Relaxed structures: Fm-3m SrS(100) on P42/mmc PtS(001)

5 cells of SrS(100) on 8 of PtS(001), with [031] along [110]; the film is strained by +3.2% and +3.2% in the plane and −0.9% along its normal. The learned potential PET-MAD placed the film on the substrate, for up to three pairs of terminations. DFT then relaxed up to 6 Å on each side of the interface, with the rest of the substrate held and the rest of the film rigid, and the same atoms of each slab alone.

The interface (64 Pt, 94 S and 30 Sr atoms), relaxed in r2SCAN+rVV10:
188
Lattice="6.9529 6.9529 0 -6.9529 6.9529 0 0 0 56" pbc="T T F"
S -0.028 1.743 7.356
S -3.505 8.698 7.355
S -0.028 8.695 7.356
S 3.448 8.698 7.355
Pt -1.771 3.042 8.664
Pt 1.706 3.043 8.664
Pt -5.247 7.397 8.664
Pt -1.77 7.396 8.665
Pt 1.706 7.397 8.664
Pt 5.183 7.396 8.665
Pt -1.771 9.995 8.664
Pt 1.706 9.996 8.664
S -3.51 3.525 10.041
S -0.033 3.524 10.04
S 3.443 3.525 10.041
S -3.509 6.906 10.039
S -0.033 6.905 10.039
S 3.443 6.906 10.039
S -0.033 10.476 10.04
S -0.033 13.858 10.039
Pt -0.017 1.737 11.574
Pt -3.493 5.215 11.583
Pt -0.017 5.213 11.582
Pt 3.46 5.215 11.583
Pt -3.494 8.69 11.574
Pt -0.017 8.69 11.574
Pt 3.459 8.69 11.574
Pt -0.017 12.166 11.582
S 0 0 13.105
S -3.476 3.476 13.105
S 0 3.476 13.105
S 3.476 3.476 13.105
S -3.476 6.953 13.105
S 0 6.953 13.105
S 3.476 6.953 13.105
S 0 10.429 13.105
Pt -1.738 3.476 14.636
Pt 1.738 3.476 14.636
Pt -5.215 6.953 14.636
Pt -1.738 6.953 14.636
Pt 1.738 6.953 14.636
Pt 5.215 6.953 14.636
Pt -1.738 10.429 14.636
Pt 1.738 10.429 14.636
S 0 0 16.166
S -3.476 3.476 16.166
S 0 3.476 16.166
S 3.476 3.476 16.166
S -3.476 6.953 16.166
S 0 6.953 16.166
S 3.476 6.953 16.166
S 0 10.429 16.166
Pt 0 1.738 17.696
Pt -3.476 5.215 17.696
Pt 0 5.215 17.696
Pt 3.476 5.215 17.696
Pt -3.476 8.691 17.696
Pt 0 8.691 17.696
Pt 3.476 8.691 17.696
Pt 0 12.168 17.696
S 0 0 19.227
S -3.476 3.476 19.227
S 0 3.476 19.227
S 3.476 3.476 19.227
S -3.476 6.953 19.227
S 0 6.953 19.227
S 3.476 6.953 19.227
S 0 10.429 19.227
Pt -1.738 3.476 20.757
Pt 1.738 3.476 20.757
Pt -5.215 6.953 20.757
Pt -1.738 6.953 20.757
Pt 1.738 6.953 20.757
Pt 5.215 6.953 20.757
Pt -1.738 10.429 20.757
Pt 1.738 10.429 20.757
S 0 0 22.287
S -3.476 3.476 22.287
S 0 3.476 22.287
S 3.476 3.476 22.287
S -3.476 6.953 22.287
S 0 6.953 22.287
S 3.476 6.953 22.287
S 0 10.429 22.287
Pt 0 1.738 23.818
Pt -3.476 5.215 23.818
Pt 0 5.215 23.818
Pt 3.476 5.215 23.818
Pt -3.476 8.691 23.818
Pt 0 8.691 23.818
Pt 3.476 8.691 23.818
Pt 0 12.168 23.818
S 0 0 25.348
S -3.476 3.476 25.348
S 0 3.476 25.348
S 3.476 3.476 25.348
S -3.476 6.953 25.348
S 0 6.953 25.348
S 3.476 6.953 25.348
S 0 10.429 25.348
Pt -1.738 3.47 26.897
Pt 1.734 3.507 26.88
Pt -1.738 6.939 26.892
Pt 1.74 6.945 26.883
Pt -5.217 6.962 26.877
Pt 5.215 6.968 26.895
Pt -1.738 10.439 26.89
Pt 1.742 10.403 26.88
S 0.043 3.491 28.423
S 3.421 3.507 28.401
S 0.051 6.937 28.411
S -6.904 6.971 28.413
S -3.534 6.956 28.404
S 3.433 6.957 28.424
S 0.056 10.417 28.405
S 3.434 10.411 28.422
Pt -3.077 8.706 29.75
Pt -0.405 1.747 29.799
Pt -3.064 5.213 29.776
Pt -0.418 5.216 29.795
Pt 3.893 5.219 29.786
Pt -0.427 8.683 29.762
Pt 3.904 8.69 29.805
Pt -0.414 12.173 29.761
S -1.884 7.005 31.037
S -1.662 10.405 31.036
S -1.758 3.506 31.078
S 5.301 6.928 31.055
Sr 0.771 3.045 33.746
Sr -3.389 4.457 33.74
S 3.504 4.477 33.736
S -4.793 7.232 33.691
Sr -2.005 8.637 33.746
S 0.816 9.998 33.71
S -0.541 5.8 33.769
Sr 2.175 7.231 33.763
S 4.926 8.618 33.831
Sr -0.591 12.763 33.764
S 0.783 3.048 36.698
S -3.39 4.46 36.693
Sr 3.554 4.452 36.695
Sr -0.606 5.835 36.705
Sr -4.781 7.231 36.679
S 2.168 7.232 36.707
S -2 8.623 36.689
Sr 4.952 8.621 36.728
Sr 0.788 10.008 36.687
S -0.609 12.782 36.702
Sr 0.781 3.058 39.682
Sr -3.391 4.448 39.682
S 3.562 4.448 39.682
S -0.61 5.839 39.682
S -4.781 7.229 39.682
Sr 2.171 7.229 39.682
Sr -2 8.62 39.682
S 4.953 8.62 39.682
S 0.781 10.011 39.682
Sr -0.61 12.792 39.682
S 0.781 3.058 42.666
S -3.391 4.448 42.666
Sr 3.562 4.448 42.666
Sr -0.61 5.839 42.666
Sr -4.781 7.229 42.666
S 2.171 7.229 42.666
S -2 8.62 42.666
Sr 4.953 8.62 42.666
Sr 0.781 10.011 42.666
S -0.61 12.792 42.666
S 3.562 4.45 45.647
S -0.61 5.841 45.647
S -4.781 7.231 45.647
S 4.953 8.622 45.647
S 0.781 10.012 45.647
Sr 0.787 3.062 45.658
Sr -3.384 4.453 45.658
Sr 2.178 7.234 45.658
Sr -1.994 8.624 45.658
Sr -0.603 12.796 45.658
S 0.782 3.058 48.616
S -3.389 4.449 48.616
Sr 3.563 4.449 48.565
Sr -0.609 5.839 48.565
Sr -4.78 7.23 48.565
S 2.173 7.23 48.616
S -1.999 8.62 48.616
Sr 4.954 8.62 48.565
Sr 0.782 10.011 48.565
S -0.608 12.792 48.616

The strained slab of Fm-3m SrS(100) alone (30 S and 30 Sr atoms), relaxed in r2SCAN+rVV10:
60
Lattice="6.9529 6.9529 0 -6.9529 6.9529 0 0 0 28" pbc="T T F"
Sr 0.779 3.068 6.608
Sr -3.395 4.46 6.607
S 3.56 4.458 6.557
S -0.609 5.848 6.557
S -4.784 7.242 6.556
Sr 2.169 7.24 6.609
Sr -2.001 8.631 6.609
S 4.951 8.631 6.557
S 0.78 10.023 6.556
Sr -0.614 12.803 6.611
S 0.776 3.071 9.529
S -3.395 4.46 9.531
Sr 3.558 4.46 9.515
Sr -0.614 5.85 9.516
Sr -4.785 7.24 9.514
S 2.168 7.243 9.529
S -2.003 8.631 9.529
Sr 4.95 8.631 9.515
Sr 0.779 10.021 9.516
S -0.614 12.803 9.534
Sr 0.778 3.068 12.51
Sr -3.394 4.459 12.51
S 3.559 4.459 12.51
S -0.613 5.85 12.51
S -4.785 7.24 12.51
Sr 2.168 7.24 12.51
Sr -2.004 8.631 12.51
S 4.949 8.631 12.51
S 0.778 10.021 12.51
Sr -0.613 12.802 12.51
S 0.778 3.068 15.494
S -3.394 4.459 15.494
Sr 3.559 4.459 15.494
Sr -0.613 5.85 15.494
Sr -4.785 7.24 15.494
S 2.168 7.24 15.494
S -2.004 8.631 15.494
Sr 4.949 8.631 15.494
Sr 0.778 10.021 15.494
S -0.613 12.802 15.494
Sr 0.784 3.073 18.486
Sr -3.388 4.463 18.486
S 3.559 4.461 18.475
S -0.613 5.851 18.475
S -4.784 7.242 18.475
Sr 2.175 7.245 18.486
Sr -1.997 8.635 18.486
S 4.949 8.632 18.475
S 0.778 10.023 18.475
Sr -0.607 12.807 18.486
S 0.779 3.069 21.444
S -3.392 4.459 21.444
Sr 3.56 4.459 21.393
Sr -0.612 5.85 21.393
Sr -4.784 7.24 21.393
S 2.17 7.24 21.444
S -2.002 8.631 21.444
Sr 4.95 8.631 21.393
Sr 0.779 10.022 21.393
S -0.611 12.803 21.444
